Relaxed structures from a DFT study of Hf on C's site at the coherent twin boundary on (111) in C (Fd-3m)

They can include metastable forms and reference structures, such as a clean host or a free molecule. Learned potentials proposed many of the starting structures, and made any amorphous part.

A guest at one site (C431Hf), relaxed in r2SCAN:
432
Lattice="7.5515 -4.3599 0 0 8.7197 0 0 0 37.0507" pbc="T T T"
C 3.767 -2.175 1.469
C 6.289 -2.179 1.478
C 0 0 1.489
C 2.521 0.002 1.478
C 5.035 0 1.482
C 1.263 2.181 1.478
C 3.785 2.185 1.469
C 6.294 2.176 1.478
C 0 4.349 1.469
C 2.517 4.36 1.482
C 5.032 4.362 1.478
C 1.258 6.535 1.478
C 5.016 -2.896 1.974
C 1.261 -0.728 1.998
C 3.774 -0.724 1.993
C 6.292 -0.73 1.993
C 0 1.455 1.998
C 2.536 1.464 1.974
C 5.038 1.454 1.993
C 1.26 3.63 1.993
C 3.778 3.636 1.993
C 6.291 3.632 1.998
C 0 5.792 1.974
C 2.514 5.813 1.993
C 5.005 -2.89 3.494
C 1.27 -0.733 3.541
C 3.776 -0.721 3.539
C 6.288 -0.73 3.539
C 0 1.465 3.541
C 2.547 1.47 3.494
C 5.04 1.45 3.539
C 1.264 3.63 3.539
C 3.776 3.639 3.539
C 6.283 3.627 3.541
C 0 5.778 3.494
C 2.512 5.81 3.539
C 6.238 -3.601 4.017
C 1.314 0.758 4.017
C 0 7.202 4.017
C 2.52 -1.455 4.059
C 5.023 -1.444 4.051
C 3.79 0.732 4.051
C 6.291 0.711 4.051
C 0 2.909 4.059
C 2.529 2.916 4.051
C 5.032 2.905 4.059
C 1.261 5.071 4.051
C 3.762 5.091 4.051
C 5.994 -3.461 5.483
C 1.558 0.899 5.483
C 0 6.92 5.483
C 2.517 -1.453 5.606
C 5.004 -1.414 5.617
C 3.826 0.733 5.617
C 6.275 0.68 5.617
C 0 2.905 5.606
C 2.548 2.946 5.617
C 5.036 2.907 5.606
C 1.278 5.04 5.617
C 3.726 5.093 5.617
C 3.761 -2.171 6.134
C 6.24 -2.137 6.118
Hf 0 0 6.122
C 2.582 0.024 6.118
C 5.035 0 6.13
C 6.282 2.111 6.118
C 1.312 2.223 6.118
C 3.791 2.189 6.134
C 0 4.342 6.134
C 2.517 4.36 6.13
C 4.97 4.384 6.118
C 1.27 6.471 6.118
C 3.767 -2.175 7.688
C 6.281 -2.182 7.696
C 2.522 0.011 7.696
C 5.035 0 7.687
C 1.271 2.178 7.696
C 3.786 2.185 7.688
C 6.3 2.17 7.696
C 0 4.349 7.688
C 2.517 4.36 7.687
C 5.03 4.37 7.696
C 1.252 6.53 7.696
C 0 0 8.03
C 5.027 -2.902 8.214
C 3.775 -0.723 8.21
C 6.29 -0.73 8.21
C 2.525 1.457 8.214
C 5.038 1.452 8.21
C 1.262 3.63 8.21
C 3.777 3.637 8.21
C 0 5.804 8.214
C 2.514 5.811 8.21
C 1.271 -0.734 8.285
C 0 1.466 8.285
C 6.282 3.626 8.285
C 5.035 -2.907 9.789
C 1.285 -0.742 9.837
C 3.779 -0.727 9.785
C 6.292 -0.724 9.785
C 0 1.484 9.837
C 2.517 1.453 9.789
C 5.033 1.45 9.785
C 1.26 3.636 9.785
C 3.773 3.633 9.785
C 6.267 3.618 9.837
C 0 5.813 9.789
C 2.519 5.81 9.785
C 3.777 -2.181 10.303
C 6.289 -2.171 10.321
C 0 0 10.342
C 2.528 -0.001 10.321
C 5.035 0 10.302
C 1.263 2.189 10.321
C 3.775 2.179 10.303
C 6.287 2.171 10.321
C 0 4.361 10.303
C 2.517 4.36 10.302
C 5.024 4.359 10.321
C 1.265 6.531 10.321
C 3.776 -2.18 11.846
C 5.035 0 11.846
C 3.777 2.18 11.846
C 0 4.359 11.846
C 2.517 4.36 11.846
C 6.288 -2.176 11.855
C 0 0 11.863
C 2.524 0.002 11.855
C 1.264 2.184 11.855
C 6.292 2.173 11.855
C 5.028 4.362 11.855
C 1.26 6.532 11.855
C 6.29 -3.632 12.367
C 2.519 -1.454 12.363
C 5.032 -1.452 12.364
C 1.262 0.728 12.367
C 3.779 0.728 12.364
C 6.293 0.723 12.364
C 0 2.908 12.363
C 2.52 2.908 12.364
C 5.033 2.905 12.363
C 1.259 5.083 12.364
C 3.773 5.087 12.364
C 0 7.262 12.367
C 6.291 -3.632 13.903
C 2.518 -1.454 13.901
C 5.033 -1.453 13.902
C 1.261 0.727 13.903
C 3.778 0.727 13.902
C 6.293 0.724 13.902
C 0 2.907 13.901
C 2.519 2.907 13.902
C 5.034 2.906 13.901
C 1.259 5.084 13.902
C 3.774 5.087 13.902
C 0 7.264 13.903
C 5.033 -2.906 14.414
C 1.259 -0.727 14.414
C 3.776 -0.726 14.414
C 6.293 -0.727 14.414
C 0 1.454 14.414
C 2.519 1.454 14.414
C 5.035 1.453 14.414
C 1.259 3.632 14.414
C 3.776 3.634 14.414
C 6.293 3.633 14.414
C 0 5.811 14.414
C 2.517 5.813 14.414
C 5.034 -2.907 15.952
C 1.259 -0.727 15.951
C 3.776 -0.727 15.952
C 6.293 -0.727 15.952
C 0 1.453 15.951
C 2.518 1.453 15.952
C 5.035 1.453 15.952
C 1.259 3.633 15.952
C 3.776 3.633 15.952
C 6.293 3.633 15.951
C 0 5.812 15.952
C 2.517 5.813 15.952
C 3.776 -2.18 16.464
C 6.293 -2.18 16.464
C 0 0 16.463
C 2.518 0 16.464
C 5.035 0 16.464
C 1.259 2.18 16.464
C 3.776 2.18 16.464
C 6.293 2.179 16.464
C 0 4.359 16.464
C 2.517 4.36 16.464
C 5.035 4.36 16.464
C 1.259 6.539 16.464
C 3.776 -2.18 18.002
C 6.293 -2.18 18.001
C 0 0 18.001
C 2.517 0 18.001
C 5.035 0 18.001
C 1.259 2.18 18.001
C 3.776 2.18 18.002
C 6.293 2.18 18.001
C 0 4.359 18.002
C 2.517 4.36 18.001
C 5.035 4.36 18.001
C 1.259 6.539 18.001
C 6.293 -3.634 18.514
C 2.517 -1.454 18.514
C 5.035 -1.454 18.514
C 1.259 0.726 18.514
C 3.776 0.726 18.514
C 6.293 0.726 18.514
C 0 2.906 18.514
C 2.517 2.906 18.514
C 5.035 2.906 18.514
C 1.259 5.086 18.514
C 3.776 5.086 18.514
C 0 7.266 18.514
C 6.293 -3.634 20.051
C 2.517 -1.454 20.051
C 5.035 -1.454 20.051
C 1.259 0.726 20.051
C 3.776 0.726 20.051
C 6.293 0.726 20.051
C 0 2.906 20.051
C 2.517 2.906 20.051
C 5.035 2.906 20.051
C 1.259 5.086 20.051
C 3.776 5.086 20.051
C 0 7.266 20.051
C 5.035 -2.907 20.563
C 1.259 -0.727 20.564
C 3.776 -0.727 20.564
C 6.293 -0.727 20.564
C 0 1.453 20.564
C 2.517 1.453 20.563
C 5.035 1.453 20.564
C 1.259 3.633 20.564
C 3.776 3.633 20.564
C 6.293 3.633 20.564
C 0 5.813 20.563
C 2.517 5.813 20.564
C 5.035 -2.907 22.101
C 1.259 -0.727 22.101
C 3.776 -0.727 22.101
C 6.293 -0.727 22.101
C 0 1.453 22.101
C 2.517 1.453 22.101
C 5.035 1.453 22.101
C 1.259 3.633 22.101
C 3.776 3.633 22.101
C 6.293 3.633 22.101
C 0 5.813 22.101
C 2.517 5.813 22.101
C 3.776 -2.18 22.613
C 6.293 -2.18 22.613
C 0 0 22.613
C 2.517 0 22.613
C 5.035 0 22.613
C 1.259 2.18 22.613
C 3.776 2.18 22.613
C 6.293 2.18 22.613
C 0 4.36 22.613
C 2.517 4.36 22.613
C 5.035 4.36 22.613
C 1.259 6.539 22.613
C 3.776 -2.18 24.151
C 6.293 -2.18 24.151
C 0 0 24.151
C 2.517 0 24.151
C 5.035 0 24.151
C 1.259 2.18 24.151
C 3.776 2.18 24.151
C 6.293 2.18 24.151
C 0 4.36 24.151
C 2.517 4.36 24.151
C 5.035 4.36 24.151
C 1.259 6.539 24.151
C 6.293 -3.634 24.663
C 2.517 -1.454 24.663
C 5.035 -1.454 24.663
C 1.259 0.726 24.663
C 3.776 0.726 24.663
C 6.293 0.726 24.663
C 0 2.906 24.663
C 2.517 2.906 24.663
C 5.035 2.906 24.663
C 1.259 5.086 24.663
C 3.776 5.086 24.663
C 0 7.266 24.663
C 6.293 -3.634 26.199
C 2.517 -1.454 26.199
C 5.035 -1.454 26.199
C 1.259 0.726 26.199
C 3.776 0.726 26.199
C 6.293 0.726 26.199
C 0 2.906 26.199
C 2.517 2.906 26.199
C 5.035 2.906 26.199
C 1.259 5.086 26.199
C 3.776 5.086 26.199
C 0 7.266 26.199
C 5.035 -2.907 26.715
C 1.259 -0.727 26.715
C 3.776 -0.727 26.715
C 6.293 -0.727 26.715
C 0 1.453 26.715
C 2.517 1.453 26.715
C 5.035 1.453 26.715
C 1.259 3.633 26.715
C 3.776 3.633 26.715
C 6.293 3.633 26.715
C 0 5.813 26.715
C 2.517 5.813 26.715
C 5.035 -2.907 28.277
C 1.259 -0.727 28.277
C 3.776 -0.727 28.277
C 6.293 -0.727 28.277
C 0 1.453 28.277
C 2.517 1.453 28.277
C 5.035 1.453 28.277
C 1.259 3.633 28.277
C 3.776 3.633 28.277
C 6.293 3.633 28.277
C 0 5.813 28.277
C 2.517 5.813 28.277
C 6.293 -3.634 28.793
C 2.517 -1.454 28.793
C 5.035 -1.454 28.793
C 1.259 0.726 28.793
C 3.776 0.726 28.793
C 6.293 0.726 28.793
C 0 2.906 28.793
C 2.517 2.906 28.793
C 5.035 2.906 28.793
C 1.259 5.086 28.793
C 3.776 5.086 28.793
C 0 7.266 28.793
C 6.293 -3.634 30.329
C 2.517 -1.454 30.329
C 5.035 -1.454 30.329
C 1.259 0.726 30.329
C 3.776 0.726 30.329
C 6.293 0.726 30.329
C 0 2.906 30.329
C 2.517 2.906 30.329
C 5.035 2.906 30.329
C 1.259 5.086 30.329
C 3.776 5.086 30.329
C 0 7.266 30.329
C 3.776 -2.18 30.841
C 6.293 -2.18 30.841
C 0 0 30.841
C 2.517 0 30.841
C 5.035 0 30.841
C 1.259 2.18 30.841
C 3.776 2.18 30.841
C 6.293 2.18 30.841
C 0 4.36 30.841
C 2.517 4.36 30.841
C 5.035 4.36 30.841
C 1.259 6.539 30.841
C 3.776 -2.18 32.379
C 6.293 -2.18 32.379
C 0 0 32.378
C 2.517 0 32.379
C 5.035 0 32.378
C 1.259 2.179 32.379
C 3.776 2.18 32.379
C 6.293 2.18 32.379
C 0 4.36 32.379
C 2.517 4.36 32.378
C 5.035 4.36 32.379
C 1.259 6.54 32.379
C 5.035 -2.907 32.891
C 1.258 -0.727 32.891
C 3.776 -0.727 32.891
C 6.293 -0.727 32.891
C 0 1.453 32.891
C 2.517 1.453 32.891
C 5.035 1.453 32.891
C 1.259 3.633 32.891
C 3.776 3.633 32.891
C 6.294 3.633 32.891
C 0 5.813 32.891
C 2.517 5.813 32.891
C 5.035 -2.907 34.429
C 1.258 -0.727 34.428
C 3.776 -0.727 34.428
C 6.293 -0.727 34.428
C 0 1.452 34.428
C 2.517 1.453 34.429
C 5.035 1.453 34.428
C 1.259 3.633 34.428
C 3.776 3.633 34.428
C 6.294 3.633 34.428
C 0 5.813 34.429
C 2.517 5.813 34.428
C 6.294 -3.634 34.942
C 2.516 -1.453 34.939
C 5.034 -1.453 34.941
C 1.258 0.726 34.942
C 3.776 0.726 34.941
C 6.293 0.726 34.941
C 0 2.905 34.939
C 2.518 2.907 34.941
C 5.036 2.907 34.939
C 1.259 5.086 34.941
C 3.776 5.086 34.941
C 0 7.267 34.942
C 6.293 -3.634 36.481
C 2.516 -1.452 36.475
C 5.033 -1.453 36.479
C 1.259 0.726 36.481
C 3.777 0.727 36.479
C 6.293 0.725 36.479
C 0 2.904 36.475
C 2.519 2.907 36.479
C 5.037 2.907 36.475
C 1.259 5.085 36.479
C 3.775 5.087 36.479
C 0 7.266 36.481
C 3.771 -2.177 36.987
C 6.293 -2.18 36.991
C 0 0 36.996
C 2.518 0 36.991
C 5.035 0 36.992
C 1.259 2.18 36.991
C 3.781 2.183 36.987
C 6.293 2.179 36.991
C 0 4.353 36.987
C 2.517 4.36 36.992
C 5.035 4.36 36.991
C 1.259 6.539 36.991

A guest at one site (C431Hf), relaxed in r2SCAN:
432
Lattice="7.5515 -4.3599 0 0 8.7197 0 0 0 37.0507" pbc="T T T"
C 6.278 -2.171 1.458
C 2.526 -0.006 1.466
C 5.036 0.001 1.486
C 7.55 0 1.486
C 1.259 2.189 1.466
C 3.792 2.188 1.458
C 6.294 2.178 1.486
C 2.519 4.36 1.486
C 5.034 4.361 1.486
C 7.543 4.354 1.466
C 1.259 6.521 1.458
C 3.775 6.538 1.486
C 5.032 -2.906 1.998
C 7.519 -2.888 1.95
C 3.78 -0.729 1.999
C 6.291 -0.726 1.998
C 2.55 1.472 1.95
C 5.037 1.454 1.998
C 1.259 3.637 1.999
C 3.778 3.634 1.998
C 6.289 3.631 1.999
C 0 5.81 1.998
C 2.518 5.81 1.998
C 1.259 7.954 1.95
C 7.534 -2.897 3.469
C 2.535 1.463 3.469
C 1.259 7.972 3.469
C 3.783 -0.731 3.55
C 6.295 -0.727 3.551
C 5.034 1.451 3.551
C 7.55 1.455 3.551
C 1.259 3.641 3.55
C 3.774 3.633 3.551
C 6.286 3.628 3.55
C 2.519 5.815 3.551
C 5.036 5.811 3.551
C 1.259 0.726 3.673
C 2.529 -1.453 4.063
C 5.043 -1.459 4.073
C 3.781 0.716 4.063
C 6.293 0.726 4.071
C 0.007 2.915 4.063
C 2.511 2.915 4.063
C 5.026 2.901 4.073
C 7.54 2.907 4.063
C 1.259 5.096 4.073
C 3.776 5.086 4.071
C 6.289 5.076 4.063
C 5.049 -1.462 5.627
C 7.541 -1.389 5.644
Hf 1.259 0.726 5.581
C 3.837 0.703 5.644
C 6.293 0.726 5.63
C 5.02 2.898 5.627
C 7.501 2.865 5.644
C 2.528 2.971 5.644
C 1.259 5.103 5.627
C 3.776 5.086 5.63
C 6.232 5.063 5.644
C 2.568 7.225 5.644
C 5.082 -0.007 6.144
C 7.534 0.044 6.144
C 6.263 2.142 6.144
C 2.535 4.404 6.144
C 4.987 4.352 6.144
C 3.806 6.502 6.144
C 6.294 -2.181 6.156
C 3.775 2.179 6.156
C 1.259 6.54 6.156
C 2.803 -0.166 6.278
C 1.259 2.509 6.278
C 7.266 4.194 6.278
C 6.291 -2.179 7.702
C 2.569 -0.031 7.742
C 5.048 -0.006 7.708
C 7.549 0.014 7.708
C 1.259 2.239 7.742
C 3.778 2.181 7.702
C 6.282 2.17 7.708
C 7.5 4.329 7.742
C 2.52 4.374 7.708
C 5.021 4.354 7.708
C 1.259 6.537 7.702
C 3.787 6.53 7.708
C 7.542 -2.902 8.223
C 6.299 -0.723 8.224
C 5.035 1.446 8.224
C 2.527 1.458 8.223
C 7.546 1.456 8.224
C 3.77 3.636 8.224
C 2.523 5.816 8.224
C 5.034 5.806 8.224
C 1.259 7.982 8.223
C 3.805 -0.744 8.268
C 6.264 3.616 8.268
C 1.259 3.666 8.268
C 7.549 -2.906 9.79
C 3.793 -0.737 9.811
C 6.298 -0.726 9.794
C 5.033 1.449 9.794
C 2.52 1.454 9.79
C 7.549 1.456 9.794
C 3.771 3.633 9.794
C 6.276 3.623 9.811
C 1.259 3.653 9.811
C 2.52 5.816 9.794
C 5.036 5.808 9.794
C 1.259 7.989 9.79
C 6.294 -2.181 10.308
C 2.521 -0.003 10.308
C 5.041 -0.002 10.317
C 7.55 0.006 10.317
C 1.259 2.184 10.308
C 3.775 2.179 10.308
C 6.288 2.175 10.317
C 2.519 4.366 10.317
C 5.028 4.357 10.317
C 7.548 4.357 10.308
C 1.259 6.54 10.308
C 3.781 6.535 10.317
C 6.293 -2.181 11.847
C 0 -0.001 11.846
C 2.518 -0.001 11.846
C 1.259 2.18 11.846
C 3.776 2.179 11.847
C 1.259 6.54 11.847
C 5.038 0 11.852
C 7.55 0.002 11.852
C 6.292 2.176 11.852
C 2.519 4.362 11.852
C 5.031 4.36 11.852
C 3.777 6.536 11.852
C 6.293 -3.634 12.36
C 2.518 -1.454 12.36
C 5.036 -1.454 12.362
C 1.259 0.726 12.358
C 3.776 0.726 12.36
C 6.293 0.726 12.367
C 0 2.906 12.36
C 2.517 2.906 12.36
C 5.033 2.905 12.362
C 1.259 5.087 12.362
C 3.776 5.086 12.367
C 0 7.266 12.36
C 6.293 -3.634 13.898
C 2.517 -1.454 13.898
C 5.035 -1.454 13.899
C 1.259 0.726 13.897
C 3.776 0.726 13.898
C 6.293 0.726 13.901
C 0 2.906 13.898
C 2.517 2.906 13.898
C 5.034 2.906 13.899
C 1.259 5.087 13.899
C 3.776 5.086 13.901
C 0 7.266 13.898
C 5.035 -2.907 14.412
C 1.259 -0.727 14.41
C 3.776 -0.727 14.41
C 6.293 -0.727 14.412
C 0 1.453 14.41
C 2.517 1.453 14.41
C 5.034 1.453 14.412
C 1.259 3.633 14.41
C 3.776 3.632 14.412
C 6.293 3.633 14.41
C 0 5.813 14.412
C 2.517 5.813 14.412
C 5.035 -2.907 15.949
C 1.259 -0.727 15.948
C 3.776 -0.727 15.948
C 6.293 -0.727 15.949
C 0 1.453 15.948
C 2.517 1.453 15.948
C 5.034 1.453 15.949
C 1.259 3.633 15.948
C 3.776 3.632 15.949
C 6.293 3.633 15.948
C 0 5.813 15.949
C 2.517 5.813 15.949
C 3.776 -2.18 16.461
C 6.293 -2.181 16.461
C 0 0 16.46
C 2.517 0 16.46
C 5.035 -0.001 16.461
C 1.259 2.179 16.46
C 3.776 2.179 16.461
C 6.293 2.179 16.461
C 0 4.359 16.461
C 2.517 4.359 16.461
C 5.035 4.359 16.461
C 1.259 6.54 16.461
C 3.776 -2.18 17.998
C 6.293 -2.181 17.998
C 0 -0.001 17.998
C 2.517 -0.001 17.998
C 5.035 -0.001 17.998
C 1.259 2.179 17.998
C 3.776 2.179 17.998
C 6.293 2.179 17.998
C 0 4.359 17.998
C 2.517 4.359 17.998
C 5.035 4.359 17.998
C 1.259 6.539 17.998
C 6.293 -3.634 18.51
C 2.517 -1.454 18.51
C 5.035 -1.454 18.511
C 1.259 0.726 18.51
C 3.776 0.726 18.51
C 6.293 0.726 18.51
C 0 2.906 18.51
C 2.517 2.906 18.51
C 5.035 2.906 18.511
C 1.259 5.086 18.511
C 3.776 5.086 18.51
C 0 7.266 18.51
C 6.293 -3.634 20.048
C 2.517 -1.454 20.048
C 5.035 -1.454 20.048
C 1.259 0.726 20.048
C 3.776 0.726 20.048
C 6.293 0.726 20.048
C 0 2.906 20.048
C 2.517 2.906 20.048
C 5.035 2.906 20.048
C 1.259 5.086 20.048
C 3.776 5.086 20.048
C 0 7.266 20.048
C 5.035 -2.907 20.56
C 1.259 -0.727 20.56
C 3.776 -0.727 20.56
C 6.293 -0.727 20.56
C 0 1.453 20.56
C 2.517 1.453 20.56
C 5.035 1.453 20.56
C 1.259 3.633 20.56
C 3.776 3.633 20.56
C 6.293 3.633 20.56
C 0 5.813 20.56
C 2.517 5.813 20.56
C 5.035 -2.907 22.098
C 1.259 -0.727 22.098
C 3.776 -0.727 22.098
C 6.293 -0.727 22.098
C 0 1.453 22.098
C 2.517 1.453 22.098
C 5.035 1.453 22.098
C 1.259 3.633 22.098
C 3.776 3.633 22.098
C 6.293 3.633 22.098
C 0 5.813 22.098
C 2.517 5.813 22.098
C 3.776 -2.18 22.61
C 6.293 -2.18 22.61
C 0 -0.001 22.61
C 2.517 -0.001 22.61
C 5.035 -0.001 22.61
C 1.259 2.179 22.61
C 3.776 2.179 22.61
C 6.293 2.179 22.61
C 0 4.359 22.61
C 2.517 4.359 22.61
C 5.035 4.359 22.61
C 1.259 6.539 22.61
C 3.776 -2.18 24.147
C 6.293 -2.18 24.147
C 0 -0.001 24.147
C 2.517 -0.001 24.147
C 5.035 -0.001 24.147
C 1.259 2.179 24.147
C 3.776 2.179 24.147
C 6.293 2.179 24.147
C 0 4.359 24.147
C 2.517 4.359 24.147
C 5.035 4.359 24.147
C 1.259 6.539 24.147
C 6.293 -3.634 24.66
C 2.517 -1.454 24.66
C 5.035 -1.454 24.66
C 1.259 0.726 24.66
C 3.776 0.726 24.66
C 6.293 0.726 24.66
C 0 2.906 24.66
C 2.517 2.906 24.66
C 5.035 2.906 24.66
C 1.259 5.086 24.66
C 3.776 5.086 24.66
C 0 7.266 24.66
C 6.293 -3.634 26.196
C 2.517 -1.454 26.196
C 5.035 -1.454 26.196
C 1.259 0.726 26.196
C 3.776 0.726 26.196
C 6.293 0.726 26.196
C 0 2.906 26.196
C 2.517 2.906 26.196
C 5.035 2.906 26.196
C 1.259 5.086 26.196
C 3.776 5.086 26.196
C 0 7.266 26.196
C 5.035 -2.907 26.712
C 1.259 -0.727 26.712
C 3.776 -0.727 26.712
C 6.293 -0.727 26.712
C 0 1.453 26.712
C 2.517 1.453 26.712
C 5.035 1.453 26.712
C 1.259 3.633 26.712
C 3.776 3.633 26.712
C 6.293 3.633 26.712
C 0 5.813 26.712
C 2.517 5.813 26.712
C 5.035 -2.907 28.273
C 1.259 -0.727 28.273
C 3.776 -0.727 28.273
C 6.293 -0.727 28.273
C 0 1.453 28.273
C 2.517 1.453 28.273
C 5.035 1.453 28.273
C 1.259 3.633 28.273
C 3.776 3.633 28.273
C 6.293 3.633 28.273
C 0 5.813 28.273
C 2.517 5.813 28.273
C 6.293 -3.634 28.789
C 2.517 -1.454 28.789
C 5.035 -1.454 28.789
C 1.259 0.726 28.789
C 3.776 0.726 28.789
C 6.293 0.726 28.789
C 0 2.906 28.789
C 2.517 2.906 28.789
C 5.035 2.906 28.789
C 1.259 5.086 28.789
C 3.776 5.086 28.789
C 0 7.266 28.789
C 6.293 -3.634 30.325
C 2.517 -1.454 30.325
C 5.035 -1.454 30.325
C 1.259 0.726 30.325
C 3.776 0.726 30.325
C 6.293 0.726 30.325
C 0 2.906 30.325
C 2.517 2.906 30.325
C 5.035 2.906 30.325
C 1.259 5.086 30.325
C 3.776 5.086 30.325
C 0 7.266 30.325
C 3.776 -2.18 30.838
C 6.293 -2.18 30.838
C 0 0 30.838
C 2.517 0 30.838
C 5.035 0 30.838
C 1.259 2.179 30.838
C 3.776 2.179 30.838
C 6.293 2.179 30.838
C 0 4.359 30.838
C 2.517 4.359 30.838
C 5.035 4.359 30.838
C 1.259 6.539 30.838
C 3.776 -2.18 32.375
C 6.293 -2.18 32.376
C 0 0 32.375
C 2.517 0 32.375
C 5.034 0 32.375
C 1.259 2.179 32.375
C 3.776 2.18 32.376
C 6.293 2.179 32.375
C 0 4.359 32.375
C 2.518 4.359 32.375
C 5.035 4.36 32.375
C 1.259 6.539 32.376
C 5.034 -2.907 32.887
C 1.259 -0.727 32.888
C 3.775 -0.727 32.887
C 6.293 -0.727 32.887
C 0 1.453 32.888
C 2.517 1.453 32.888
C 5.035 1.453 32.887
C 1.259 3.632 32.887
C 3.776 3.633 32.887
C 6.294 3.633 32.887
C 0 5.812 32.887
C 2.517 5.812 32.887
C 5.033 -2.907 34.425
C 3.775 -0.727 34.423
C 6.292 -0.726 34.425
C 0 1.453 34.426
C 2.518 1.453 34.426
C 5.036 1.453 34.425
C 1.259 3.632 34.423
C 3.777 3.633 34.425
C 6.294 3.633 34.423
C 0 5.811 34.425
C 2.517 5.811 34.425
C 1.259 7.992 34.426
C 5.032 -1.452 34.936
C 1.259 0.726 34.939
C 3.777 0.726 34.937
C 6.293 0.726 34.939
C -0.001 2.907 34.937
C 2.518 2.907 34.937
C 5.038 2.908 34.936
C 1.259 5.083 34.936
C 3.776 5.086 34.939
C 6.292 5.086 34.937
C 0 7.265 34.937
C 2.518 7.265 34.937
C 5.03 -1.451 36.472
C 7.549 -1.451 36.474
C 1.259 0.726 36.477
C 3.779 0.727 36.474
C 6.293 0.726 36.48
C 2.52 2.908 36.474
C 5.039 2.909 36.472
C 1.259 5.081 36.472
C 3.776 5.086 36.48
C 6.29 5.087 36.474
C 0 7.262 36.474
C 2.518 7.262 36.474
C 6.283 -2.175 36.979
C 2.522 -0.003 36.985
C 5.035 0 36.992
C 1.259 2.184 36.985
C 3.786 2.185 36.979
C 6.294 2.179 36.992
C -0.001 4.359 36.992
C 2.518 4.359 36.992
C 5.034 4.36 36.992
C 7.548 4.357 36.985
C 1.259 6.528 36.979
C 3.775 6.539 36.992
